Relaxed structures from a DFT study of B on Si's site at the 30° Shockley partial in Si (Fd-3m)

They can include metastable forms and reference structures, such as a clean host or a free molecule. Learned potentials proposed many of the starting structures, and made any amorphous part.

The defect in the dipole's cell (BSi575, charge +1), relaxed in r2SCAN:
576
Lattice="20.5541 -18.8822 0.9265 19.5229 18.8822 -0.7957 0 0 15.3992" pbc="T T T"
Si 11.99 9.032 -0.317
Si 27.573 9.821 -0.265
Si 25.391 6.669 -0.175
Si 25.366 9.019 -0.184
Si 14.229 9.813 -0.201
Si 14.254 12.181 -0.18
Si 16.551 3.533 -0.082
Si 23.236 3.53 -0.07
Si 16.498 5.892 -0.149
Si 23.178 5.884 -0.124
Si 18.724 6.67 -0.123
Si 18.704 9.029 -0.14
Si 20.929 9.808 -0.136
Si 20.937 12.167 -0.108
Si 16.495 12.961 -0.12
Si 23.158 12.95 -0.135
Si 23.192 15.308 -0.066
Si 21.025 2.743 -0.044
Si 16.551 15.323 -0.044
Si 18.794 16.112 -0.021
Si 12.378 -0.412 0.143
Si 18.917 -0.397 0.085
Si 14.551 0.389 0.071
Si 21.123 0.387 0.064
Si 12.423 -2.781 0.268
Si 25.765 -2.741 0.254
Si 28.09 -6.654 0.405
Si 10.292 -6.042 0.436
Si 10.284 -3.732 0.437
Si 30.334 -3.434 0.445
Si 30.325 -5.827 0.505
Si 8.05 -6.729 0.554
Si 5.877 -2.772 0.669
Si 32.601 -2.697 0.827
Si 5.951 -0.391 0.845
Si 3.784 0.413 0.94
Si 39.541 -0.402 1.064
Si 37.345 0.403 1.118
Si 4.058 2.768 1.165
Si 6.327 3.533 1.243
Si 32.824 -0.352 1.267
Si 6.375 5.898 1.322
Si 33.128 3.594 1.362
Si 33.127 5.931 1.475
Si 8.624 6.652 1.521
Si 30.915 2.885 1.644
Si 28.713 6.71 1.604
Si 28.695 9.047 1.63
Si 10.874 9.845 1.581
Si 9.184 -0.626 1.718
Si 10.947 2.695 1.683
Si 13.133 5.882 1.683
Si 26.516 5.894 1.738
Si 15.354 9.034 1.738
Si 24.256 9.799 1.749
Si 24.372 2.748 1.849
Si 13.172 3.518 1.765
Si 26.581 3.541 1.775
Si 19.843 5.885 1.812
Si 15.365 6.67 1.761
Si 22.063 6.665 1.801
Si 22.038 9.02 1.786
Si 17.586 9.814 1.782
Si 24.254 12.149 1.773
Si 17.602 12.176 1.81
Si 19.833 12.957 1.825
Si 28.838 -0.374 1.945
Si 24.487 0.393 1.941
Si 17.681 2.746 1.866
Si 19.901 3.528 1.87
Si 19.883 15.316 1.9
Si 22.109 16.11 1.88
Si 15.596 -0.401 2.044
Si 22.279 -0.396 1.98
Si 11.244 0.368 2.04
Si 17.803 0.391 2.007
Si 17.92 -16.11 2.078
Si 20.156 -15.32 2.068
Si 20.181 -3.534 2.116
Si 15.726 -2.757 2.131
Si 22.4 -2.751 2.121
Si 20.233 -12.963 2.154
Si 15.816 -12.169 2.201
Si 22.464 -12.179 2.17
Si 15.822 -9.818 2.233
Si 22.485 -9.818 2.2
Si 18.037 -9.031 2.196
Si 24.718 -9.038 2.247
Si 18.017 -6.675 2.184
Si 24.71 -6.675 2.225
Si 13.572 -5.914 2.244
Si 20.235 -5.891 2.173
Si 13.527 -3.558 2.194
Si 26.906 -3.523 2.221
Si 11.402 -9.094 2.336
Si 26.941 -5.886 2.303
Si 9.171 -2.886 2.328
Si 29.13 -2.7 2.302
Si 30.896 0.626 2.265
Si 29.199 -9.848 2.404
Si 11.382 -6.75 2.366
Si 31.448 -6.654 2.464
Si 6.944 -5.957 2.498
Si 6.96 -3.618 2.545
Si 33.695 -5.897 2.661
Si 33.74 -3.53 2.739
Si 7.253 0.368 2.696
Si 36.008 -2.769 2.816
Si 2.711 -0.402 2.856
Si 0.517 0.402 2.91
Si 36.284 -0.415 3.039
Si 34.117 0.387 3.132
Si 7.471 2.708 3.153
Si 34.189 2.767 3.281
Si 32.035 6.705 3.423
Si 9.743 3.436 3.539
Si 29.804 3.716 3.541
Si 9.75 5.827 3.48
Si 29.792 6.024 3.548
Si 11.989 9.034 3.534
Si 11.985 6.652 3.581
Si 27.589 9.807 3.582
Si 14.317 2.737 3.731
Si 27.664 2.77 3.717
Si 16.493 5.886 3.702
Si 23.188 5.884 3.723
Si 18.721 6.668 3.729
Si 25.401 6.671 3.671
Si 18.704 9.029 3.71
Si 25.373 9.022 3.663
Si 14.227 9.819 3.651
Si 20.93 9.809 3.714
Si 14.247 12.191 3.676
Si 20.943 12.169 3.741
Si 16.49 12.959 3.738
Si 23.167 12.952 3.713
Si 27.705 0.404 3.843
Si 21.036 2.745 3.802
Si 16.545 3.527 3.771
Si 23.25 3.528 3.774
Si 16.544 15.32 3.82
Si 23.214 15.312 3.779
Si 18.783 16.11 3.837
Si 18.959 -0.393 3.922
Si 25.531 -0.396 3.916
Si 21.166 0.391 3.902
Si 21.255 -16.111 3.992
Si 16.872 -15.317 4.042
Si 23.501 -15.319 4.017
Si 19.059 -2.749 4.03
Si 12.225 -0.43 4.049
Si 14.439 0.385 3.952
Si 16.913 -12.96 4.115
Si 23.571 -12.96 4.099
Si 19.132 -12.174 4.088
Si 19.146 -9.816 4.119
Si 21.369 -9.033 4.123
Si 21.352 -6.675 4.107
Si 16.905 -5.895 4.109
Si 23.578 -5.896 4.135
Si 16.85 -3.54 4.056
Si 23.529 -3.538 4.069
Si 12.416 -2.778 4.125
Si 25.75 -2.743 4.109
Si 25.815 -12.185 4.164
Si 12.513 -9.846 4.247
Si 25.842 -9.817 4.186
Si 14.716 -9.036 4.167
Si 14.695 -6.685 4.159
Si 28.083 -9.037 4.302
Si 28.092 -6.657 4.254
Si 10.252 -5.928 4.289
Si 10.227 -3.564 4.298
Si 30.344 -3.448 4.29
Si 8.048 -6.729 4.405
Si 30.33 -5.836 4.352
Si 5.917 -2.79 4.511
Si 6.128 -0.428 4.634
Si 32.627 -2.727 4.663
Si 3.918 0.395 4.744
Si 30.936 0.615 4.722
Si 32.987 -0.399 5.037
Si 39.486 -0.404 4.956
Si 37.289 0.399 5.027
Si 4.068 2.759 5.004
Si 6.335 3.522 5.077
Si 6.381 5.89 5.163
Si 33.139 3.603 5.258
Si 33.142 5.94 5.332
Si 30.936 2.865 5.379
Si 8.628 6.649 5.366
Si 10.872 9.846 5.432
Si 10.919 2.681 5.547
Si 13.124 5.871 5.535
Si 28.703 6.721 5.51
Si 28.691 9.056 5.507
Si 13.157 3.502 5.619
Si 26.553 3.546 5.643
Si 26.505 5.898 5.598
Si 15.359 6.663 5.61
Si 22.066 6.664 5.647
Si 15.352 9.028 5.585
Si 22.039 9.018 5.635
Si 17.586 9.81 5.632
Si 24.257 9.795 5.599
Si 24.251 12.145 5.627
Si 28.991 -0.356 5.699
Si 17.69 2.748 5.712
Si 24.354 2.747 5.714
Si 19.91 3.529 5.718
Si 19.847 5.885 5.659
Si 17.606 12.172 5.66
Si 19.837 12.955 5.673
Si 19.891 15.315 5.745
Si 22.119 16.111 5.721
Si 15.633 -0.4 5.85
Si 17.831 0.393 5.828
Si 24.452 0.393 5.838
Si 20.169 -15.318 5.936
Si 22.253 -0.399 5.859
Si 17.943 -16.115 5.962
Si 20.232 -12.959 6.01
Si 22.462 -12.173 6.024
Si 18.04 -9.028 6.049
Si 18.016 -6.673 6.038
Si 20.233 -5.891 6.027
Si 13.534 -3.559 6.043
Si 20.178 -3.534 5.969
Si 15.732 -2.756 5.973
Si 22.395 -2.752 5.975
Si 11.089 0.348 5.989
Si 15.827 -12.16 6.055
Si 15.824 -9.81 6.086
Si 22.487 -9.812 6.052
Si 24.721 -9.032 6.099
Si 24.716 -6.667 6.075
Si 13.579 -5.913 6.088
Si 26.921 -3.509 6.067
Si 29.157 -2.687 6.139
Si 11.394 -9.075 6.177
Si 11.382 -6.739 6.175
Si 26.951 -5.876 6.15
Si 29.199 -9.85 6.253
Si 31.443 -6.653 6.319
Si 9.147 -2.881 6.306
Si 6.939 -5.96 6.352
Si 6.943 -3.623 6.423
Si 33.687 -5.89 6.523
Si 33.725 -3.519 6.613
Si 7.091 0.395 6.648
Si 35.988 -2.759 6.677
Si 2.772 -0.401 6.656
Si 0.575 0.403 6.726
Si 36.147 -0.396 6.941
Si 9.141 -0.626 6.958
Si 7.443 2.725 7.021
Si 33.939 0.425 7.059
Si 34.152 2.785 7.204
Si 9.742 5.832 7.333
Si 32.038 6.706 7.28
Si 9.729 3.444 7.394
Si 29.863 3.547 7.385
Si 29.835 5.905 7.391
Si 11.981 6.652 7.431
Si 11.989 9.032 7.383
Si 27.574 9.822 7.438
Si 16.499 5.891 7.55
Si 25.391 6.668 7.529
Si 25.367 9.018 7.517
Si 14.229 9.813 7.498
Si 14.255 12.181 7.52
Si 27.86 0.42 7.642
Si 14.331 2.737 7.577
Si 27.673 2.766 7.564
Si 16.552 3.533 7.617
Si 23.243 3.531 7.636
Si 23.178 5.884 7.577
Si 18.725 6.669 7.578
Si 18.705 9.029 7.561
Si 20.93 9.808 7.564
Si 20.938 12.167 7.593
Si 23.159 12.95 7.565
Si 16.494 12.962 7.585
Si 23.193 15.308 7.633
Si 25.645 -0.392 7.736
Si 21.029 2.744 7.659
Si 16.55 15.326 7.666
Si 18.793 16.113 7.681
Si 12.378 -0.413 7.843
Si 18.919 -0.395 7.785
Si 14.551 0.389 7.771
Si 21.126 0.388 7.766
Si 21.268 -16.112 7.852
Si 16.852 -15.32 7.906
Si 23.512 -15.322 7.865
Si 23.577 -12.962 7.945
Si 19.127 -12.176 7.943
Si 16.842 -3.537 7.908
Si 23.536 -3.532 7.917
Si 19.052 -2.75 7.883
Si 16.905 -12.961 7.976
Si 25.82 -12.191 8.009
Si 19.146 -9.817 7.971
Si 25.844 -9.821 8.034
Si 14.711 -9.04 8.022
Si 21.37 -9.032 7.974
Si 14.684 -6.688 8.014
Si 21.357 -6.673 7.957
Si 16.895 -5.894 7.962
Si 23.583 -5.891 7.984
Si 12.423 -2.782 7.968
Si 25.762 -2.743 7.956
Si 12.498 -9.831 8.101
Si 28.089 -6.655 8.105
Si 10.295 -6.046 8.142
Si 10.286 -3.735 8.139
Si 30.333 -3.436 8.149
Si 28.083 -9.037 8.151
Si 30.324 -5.829 8.206
Si 8.05 -6.728 8.255
Si 5.877 -2.773 8.368
Si 32.6 -2.695 8.54
Si 5.951 -0.391 8.545
Si 3.785 0.413 8.639
Si 39.54 -0.401 8.771
Si 37.346 0.405 8.832
Si 4.059 2.767 8.864
Si 6.328 3.533 8.942
Si 32.829 -0.35 9.013
Si 6.375 5.898 9.021
Si 33.134 3.596 9.209
Si 33.129 5.934 9.197
Si 8.624 6.651 9.22
Si 28.712 6.713 9.317
Si 28.694 9.049 9.335
Si 10.873 9.844 9.281
Si 9.184 -0.626 9.415
Si 10.947 2.695 9.381
Si 30.914 2.887 9.361
Si 13.133 5.882 9.382
Si 26.516 5.893 9.443
Si 15.354 9.034 9.437
Si 24.256 9.799 9.45
Si 13.172 3.518 9.464
Si 26.583 3.541 9.507
Si 19.844 5.884 9.512
Si 15.365 6.67 9.46
Si 22.063 6.664 9.502
Si 22.039 9.019 9.487
Si 17.586 9.814 9.482
Si 24.255 12.149 9.473
Si 17.602 12.177 9.512
Si 19.833 12.957 9.525
Si 24.49 0.393 9.646
Si 17.682 2.746 9.565
Si 24.374 2.748 9.563
Si 19.902 3.527 9.571
Si 19.883 15.317 9.601
Si 22.109 16.11 9.58
Si 15.596 -0.401 9.745
Si 22.281 -0.396 9.682
Si 28.842 -0.373 9.654
Si 11.244 0.368 9.739
Si 17.803 0.391 9.707
Si 17.919 -16.11 9.83
Si 20.155 -15.321 9.791
Si 20.182 -3.533 9.816
Si 15.726 -2.757 9.832
Si 22.401 -2.751 9.822
Si 20.234 -12.963 9.861
Si 15.819 -12.168 9.918
Si 22.464 -12.179 9.872
Si 15.823 -9.817 9.938
Si 22.485 -9.818 9.902
Si 18.038 -9.03 9.899
Si 24.718 -9.038 9.948
Si 18.018 -6.675 9.885
Si 24.71 -6.675 9.926
Si 13.573 -5.913 9.948
Si 20.235 -5.89 9.874
Si 13.527 -3.558 9.896
Si 26.906 -3.523 9.922
Si 26.941 -5.887 10.004
Si 9.171 -2.886 10.028
Si 29.129 -2.701 10.004
Si 30.895 0.632 9.983
Si 29.199 -9.848 10.104
Si 11.402 -9.093 10.066
Si 11.382 -6.749 10.079
Si 31.448 -6.655 10.164
Si 6.945 -5.957 10.199
Si 6.961 -3.618 10.245
Si 33.696 -5.901 10.36
Si 33.741 -3.537 10.441
Si 7.255 0.367 10.395
Si 35.997 -2.747 10.519
Si 2.713 -0.403 10.557
Si 0.521 0.404 10.614
Si 36.257 -0.386 10.749
Si 34.102 0.469 10.879
Si 7.474 2.708 10.851
Si 34.071 2.868 11.246
Si 9.745 3.436 11.238
Si 9.75 5.827 11.179
Si 29.804 6.016 11.248
Si 32.061 6.66 11.176
Si 11.99 9.034 11.234
Si 29.856 3.71 11.292
Si 11.985 6.652 11.28
Si 27.588 9.806 11.287
Si 14.316 2.737 11.43
Si 27.702 2.771 11.438
Si 16.493 5.887 11.401
Si 23.188 5.883 11.425
Si 18.72 6.668 11.428
Si 25.402 6.672 11.375
Si 18.704 9.028 11.409
Si 25.372 9.023 11.364
Si 14.228 9.818 11.35
Si 20.929 9.809 11.413
Si 14.249 12.189 11.375
Si 20.943 12.169 11.44
Si 16.488 12.967 11.437
Si 23.167 12.952 11.413
Si 21.034 2.744 11.504
Si 16.544 3.527 11.469
Si 23.246 3.528 11.48
Si 16.538 15.332 11.519
Si 23.214 15.312 11.478
Si 18.78 16.113 11.537
Si 18.958 -0.395 11.623
Si 25.538 -0.394 11.619
Si 21.165 0.389 11.602
Si 27.714 0.406 11.553
Si 21.267 -16.111 11.701
Si 23.51 -15.319 11.72
Si 19.058 -2.751 11.731
Si 12.225 -0.429 11.749
Si 14.439 0.386 11.652
Si 16.803 -15.321 11.777
Si 16.912 -12.968 11.833
Si 23.574 -12.959 11.8
Si 19.129 -12.176 11.791
Si 19.144 -9.819 11.822
Si 21.368 -9.033 11.824
Si 21.352 -6.675 11.808
Si 16.903 -5.899 11.811
Si 23.578 -5.895 11.836
Si 16.849 -3.543 11.757
Si 23.53 -3.537 11.769
Si 12.416 -2.776 11.825
Si 25.751 -2.741 11.81
Si 25.816 -12.185 11.863
Si 25.843 -9.817 11.886
Si 14.713 -9.042 11.873
Si 14.694 -6.69 11.861
Si 12.523 -9.881 11.967
Si 28.082 -9.037 12.002
Si 28.092 -6.658 11.954
Si 10.25 -5.923 11.994
Si 10.226 -3.561 12
Si 30.343 -3.453 11.99
Si 8.048 -6.73 12.107
Si 30.328 -5.839 12.052
Si 5.918 -2.79 12.21
Si 6.131 -0.428 12.333
Si 32.623 -2.739 12.359
Si 3.922 0.395 12.443
Si 30.968 0.678 12.441
Si 32.979 -0.421 12.733
Si 39.484 -0.401 12.656
Si 37.291 0.412 12.727
Si 4.078 2.759 12.704
Si 6.341 3.522 12.776
Si 6.383 5.891 12.863
B 33.129 3.611 12.963
Si 33.141 5.669 13.022
Si 31.191 2.95 13.058
Si 8.629 6.649 13.066
Si 10.873 9.845 13.132
Si 10.919 2.682 13.247
Si 13.124 5.872 13.235
Si 28.714 6.712 13.212
Si 28.694 9.048 13.207
Si 13.157 3.503 13.319
Si 26.56 3.544 13.344
Si 26.512 5.897 13.298
Si 15.359 6.663 13.31
Si 22.065 6.664 13.347
Si 15.352 9.028 13.285
Si 22.038 9.019 13.334
Si 17.585 9.81 13.33
Si 24.255 9.796 13.298
Si 24.25 12.146 13.327
Si 29.019 -0.327 13.4
Si 17.686 2.747 13.411
Si 24.358 2.746 13.415
Si 19.904 3.529 13.417
Si 19.846 5.885 13.358
Si 17.606 12.173 13.355
Si 19.836 12.956 13.371
Si 19.891 15.316 13.442
Si 22.119 16.11 13.42
Si 15.632 -0.4 13.55
Si 17.829 0.393 13.528
Si 24.45 0.391 13.537
Si 20.17 -15.315 13.635
Si 22.251 -0.401 13.559
Si 17.941 -16.1 13.663
Si 20.236 -12.957 13.71
Si 22.465 -12.17 13.724
Si 18.021 -9.051 13.749
Si 18.007 -6.69 13.738
Si 20.226 -5.9 13.726
Si 13.534 -3.56 13.743
Si 20.174 -3.541 13.669
Si 15.732 -2.756 13.673
Si 22.392 -2.756 13.675
Si 11.089 0.349 13.689
Si 15.766 -12.214 13.754
Si 15.804 -9.853 13.786
Si 22.489 -9.81 13.752
Si 24.723 -9.028 13.799
Si 24.72 -6.663 13.775
Si 13.578 -5.914 13.788
Si 26.955 -5.869 13.85
Si 26.93 -3.498 13.767
Si 29.168 -2.667 13.836
Si 11.397 -9.082 13.877
Si 11.382 -6.743 13.874
Si 29.2 -9.85 13.953
Si 31.443 -6.654 14.019
Si 9.145 -2.877 14.006
Si 6.938 -5.96 14.053
Si 6.943 -3.622 14.124
Si 33.688 -5.895 14.221
Si 33.726 -3.526 14.306
Si 7.09 0.396 14.348
Si 35.981 -2.744 14.375
Si 2.775 -0.402 14.354
Si 0.579 0.404 14.422
Si 36.125 -0.374 14.631
Si 34.031 2.873 14.649
Si 9.141 -0.623 14.66
Si 33.92 0.479 14.718
Si 7.445 2.726 14.722
Si 32.064 6.654 14.923
Si 29.925 3.531 15.026
Si 9.743 5.832 15.033
Si 9.729 3.444 15.094
Si 29.852 5.889 15.091
Si 11.982 6.652 15.131
Si 27.715 2.771 15.242
Si 27.861 0.425 15.334
Si 14.329 2.738 15.277
Si 25.646 -0.39 15.434
Si 21.28 -16.111 15.542
Si 16.787 -15.324 15.575
Si 23.521 -15.321 15.561
Si 23.58 -12.961 15.643
Si 19.122 -12.178 15.639
Si 16.841 -3.541 15.607
Si 23.537 -3.532 15.615
Si 19.05 -2.753 15.582
Si 16.902 -12.969 15.658
Si 25.823 -12.19 15.708
Si 19.144 -9.82 15.669
Si 25.846 -9.82 15.733
Si 14.706 -9.047 15.715
Si 21.368 -9.033 15.672
Si 14.683 -6.694 15.711
Si 21.356 -6.674 15.656
Si 16.893 -5.898 15.66
Si 23.583 -5.891 15.683
Si 12.507 -9.871 15.78
Si 28.084 -9.035 15.85
